Relaxed structures from a DFT study of the aqueous cleavage of the Ga-O bond of Ga(OH)2(H2O)-OGa(OH)2(H2O) (a cluster model of Ga2O3) by water (helped by NH3); 3 further explicit waters, hydrolysis

They can include metastable forms and fragments. Learned potentials proposed many of the starting structures.

The reactants' complex (2 Ga, 19 H, 1 N and 11 O atoms, singlet), relaxed in B3LYP-D4 in a continuum of water:
33
pbc="F F F"
O -0.711 2.986 1.719
Ga 0.239 1.792 0.693
O 1.06 2.549 -0.784
O 1.415 0.835 1.789
O -0.885 0.421 -0.023
Ga -0.787 -0.222 -1.815
O 1.024 0.023 -2.161
O -1.82 0.841 -2.918
O -1.199 -2.03 -1.823
O -1.516 -1.408 1.775
N 2.15 -1.272 0.071
O 0.114 -0.431 3.769
O -1.08 3.456 -2.315
O 0.001 -3.16 0.27
H -1.276 3.551 1.171
H 1.293 1.82 -1.395
H 2.149 1.385 2.102
H 0.628 0.094 3.098
H 1.269 -0.149 -3.082
H -2.765 0.647 -2.829
H -2.154 -2.192 -1.858
H -0.472 -2.847 -0.554
H -1.162 -0.27 0.655
H -1.005 -2.157 1.394
H 1.913 -0.844 -0.854
H 1.992 -0.543 0.805
H 3.122 -1.591 0.084
H -0.332 0.229 4.321
H -0.992 -1.112 2.559
H -0.296 3.231 -1.76
H -1.427 2.569 -2.568
H 0.003 -4.127 0.237
H 1.505 -2.072 0.228

The products' complex (2 Ga, 19 H, 1 N and 11 O atoms, singlet), relaxed in B3LYP-D4 in a continuum of water:
33
pbc="F F F"
O -0.473 3.159 3.119
Ga 0.105 2.077 1.728
O -0.212 0.307 2.291
O 1.889 2.364 1.251
O -0.938 2.331 0.215
Ga -0.776 -1.232 -1.083
O -2.585 -1.187 -0.702
O -0.228 0.431 -1.697
O -0.22 -2.684 -2.087
O 2.737 -1.492 0.005
N -3.325 1.097 0.641
O 2.422 -3.162 -2.16
O 2.386 0.997 -1.044
O 0.191 -1.481 0.553
H -0.151 4.067 3.021
H 0.247 0.089 3.115
H 2.552 -4.103 -1.966
H 2.498 2.132 1.968
H -2.926 -2.05 -0.42
H -0.532 0.626 -2.595
H -0.631 -2.707 -2.964
H -4.135 1.566 0.226
H 2.735 -0.586 -0.404
H 2.746 -2.116 -0.761
H -2.445 1.681 0.512
H -3.5 0.948 1.64
H -3.154 0.173 0.166
H -0.659 1.724 -0.509
H 1.435 -3.03 -2.17
H 2.255 1.518 -0.209
H 1.467 0.816 -1.356
H 1.196 -1.522 0.398
H 0.027 -0.752 1.278
